Relaxed point defects in RuCd2Cl6 (R-3)

Each is one defect in a periodic cell, named by the atoms that it adds and removes. Nearby atoms may have rearranged, and its site needn't be the most stable one. Unless it was free, the lattice is the bulk crystal's, which may come from another functional.

One interstitial H atom (Cd12Cl36HRu6, charge +1), loosely relaxed in r2SCAN+rVV10:
55
Lattice="6.5119 -7.5193 -5.6055 -3.2559 9.3991 -5.6055 6.5119 7.5193 5.6055" pbc="T T T"
Ru 3.258 1.878 -11.19
Cl 2.336 3.618 -9.821
Cl 4.273 -0.191 -6.973
Cl 4.543 3.776 -6.961
Cl 7.548 5.426 -6.972
Cl 4.276 7.552 -6.97
Cl 1.032 5.455 -6.927
Cd 6.511 -3.741 -5.682
Cd 3.25 1.859 -5.679
Cd -0.075 7.464 -5.652
Ru 3.262 -1.871 -5.601
Cd 6.512 0.002 -5.595
Ru 6.522 3.745 -5.607
Cd 6.597 7.468 -5.638
Cd 3.255 5.536 -5.49
Cl 2.271 7.756 -4.367
Cl 5.17 9.361 -4.365
Cl 8.785 -0.138 -4.252
Cl 5.494 2.047 -4.256
Cl 5.245 -1.902 -4.248
Cl 2.294 -0.15 -4.245
Cl 1.963 3.684 -4.217
Cl 8.49 3.716 -4.244
Cl -0.957 5.466 -4.217
Cl 5.56 5.477 -4.246
Cl 8.773 7.703 -4.215
Cl -1.264 9.358 -4.244
H 6.524 -0.003 -1.72
Cl 4.414 0.034 -1.382
Cl 0.998 1.691 -1.35
Cl 7.6 1.802 -1.371
Cl 10.724 3.918 -1.356
Cl 1.295 5.672 -1.373
Cl 7.799 5.689 -1.353
Cl 4.277 7.33 -1.358
Cl 0.973 9.554 -1.379
Cl 7.461 9.551 -1.36
Cl 4.542 11.316 -1.358
Cl 11.031 0.039 -1.311
Cl 4.219 3.899 -1.319
Ru 6.511 0.001 -0.197
Cd 3.26 9.398 -0.068
Cd 6.508 3.855 -0.03
Ru 3.252 5.649 0.011
Ru 6.51 11.267 0.014
Cd 3.179 1.922 0.096
Cd 9.847 1.926 0.116
Cd 6.508 7.535 0.074
Cd 3.26 13.136 0.085
Cl 5.581 1.675 1.238
Cl 2.222 3.973 1.378
Cl 8.749 3.953 1.365
Cl 5.214 5.629 1.389
Cl 5.478 9.579 1.364
Cl 7.438 5.781 4.258

One interstitial H atom (Cd12Cl36HRu6, charge -1), loosely relaxed in r2SCAN+rVV10:
55
Lattice="6.5119 -7.5193 -5.6055 -3.2559 9.3991 -5.6055 6.5119 7.5193 5.6055" pbc="T T T"
Cl 4.19 -0.19 -6.955
Cl 4.642 3.773 -7.011
Cl 1.006 5.439 -7.01
Cl 7.588 5.514 -6.943
Cd 6.461 -3.655 -5.808
Cd 3.269 1.898 -5.685
Cd 3.327 5.634 -5.714
Cd 6.544 7.622 -5.731
Cd 6.489 0.065 -5.638
Ru 0.02 3.745 -5.629
Ru 6.581 3.84 -5.56
Cd 0.07 7.453 -5.593
H -2.136 9.751 -4.639
Cl 5.445 -5.62 -4.399
Cl 8.811 7.918 -4.364
Cl 5.195 -1.86 -4.307
Cl 5.51 2.12 -4.267
Cl 2.038 3.761 -4.33
Cl 5.563 5.597 -4.296
Cl 2.467 7.592 -4.292
Cl 5.229 9.429 -4.315
Cl 2.206 11.081 -4.261
Cl 8.724 -0.192 -4.238
Cl 2.268 -0.123 -4.243
Cl 8.51 3.911 -4.16
Cl -0.939 5.413 -4.242
Cl -0.424 8.783 -3.542
Cl 10.856 0.103 -1.573
Cl 0.975 1.94 -1.579
Cl 7.48 -1.673 -1.446
Cl 7.412 1.735 -1.419
Cl 10.631 3.982 -1.438
Cl 1.277 5.749 -1.422
Cl 7.482 9.528 -1.382
Cl 4.429 0.04 -1.287
Cl 4.13 3.874 -1.34
Cl 7.701 5.68 -1.339
Cl 4.246 7.361 -1.269
Cl 4.517 11.311 -1.306
Cl 1.175 9.661 -1.154
Ru -0.005 0.244 -0.154
Cd 9.687 1.92 -0.094
Cd 6.347 3.71 -0.058
Ru 6.48 0.004 -0.034
Ru 3.207 5.613 0.002
Ru 9.695 5.662 -0.011
Cd 6.486 7.491 0.086
Cd 3.315 13.298 0.051
Cd 3.309 9.431 0.201
Cd 2.788 1.44 0.39
Cl 2.169 3.863 1.298
Cl 8.656 3.934 1.302
Cl 5.169 5.577 1.388
Cl 5.569 9.593 1.386
Cl 7.589 5.931 4.278

One interstitial H atom (Cd12Cl36HRu6, atomic moments summing to 1 μB), loosely relaxed in r2SCAN+rVV10:
55
Lattice="6.5119 -7.5193 -5.6055 -3.2559 9.3991 -5.6055 6.5119 7.5193 5.6055" pbc="T T T"
H 3.861 1.895 -9.818
Cl 4.269 -0.129 -6.973
Cl 4.556 3.784 -6.979
Cl 7.553 5.437 -6.997
Cl 0.99 5.489 -6.969
Cd 6.439 7.521 -5.844
Cd 6.501 -3.711 -5.699
Ru 3.248 -1.839 -5.636
Cd 3.249 1.908 -5.648
Ru 0.007 3.793 -5.597
Ru 6.532 3.782 -5.595
Cd 3.26 5.631 -5.606
Cd 0.065 7.556 -5.612
Cd 6.503 0.031 -5.533
Cl 5.416 -5.72 -4.33
Cl 5.215 -1.891 -4.273
Cl 2.287 -0.133 -4.252
Cl -0.961 5.527 -4.254
Cl 5.542 5.539 -4.303
Cl 2.379 7.687 -4.278
Cl 8.609 7.701 -4.331
Cl 5.269 9.383 -4.344
Cl 8.788 -0.161 -4.247
Cl 5.48 2.104 -4.247
Cl 1.987 3.76 -4.248
Cl 8.486 3.786 -4.207
Cl -0.603 9.372 -3.959
Cl 10.835 0.066 -1.551
Cl 7.403 -1.731 -1.46
Cl 7.469 1.729 -1.461
Cl 4.521 0.058 -1.386
Cl 4.186 3.919 -1.367
Cl 10.728 3.973 -1.408
Cl 1.275 5.708 -1.366
Cl 7.786 5.73 -1.389
Cl 1.037 1.692 -1.284
Cl 4.282 7.366 -1.328
Cl 7.475 9.581 -1.35
Cl 4.537 11.314 -1.332
Cl 1.07 9.565 -1.238
Ru 6.531 0.019 -0.064
Cd 9.685 1.922 -0.092
Cd 6.506 3.802 -0.14
Ru 12.912 0.029 -0.007
Ru 3.249 5.654 -0.006
Cd 3.321 1.891 0.125
Cd 6.51 7.542 0.062
Cd 3.303 9.415 0.053
Cd 3.254 13.162 0.062
Cl 5.681 1.777 1.325
Cl 2.22 3.953 1.338
Cl 8.737 3.966 1.292
Cl 5.238 5.607 1.339
Cl 5.544 9.616 1.393
Cl 7.484 5.836 4.322
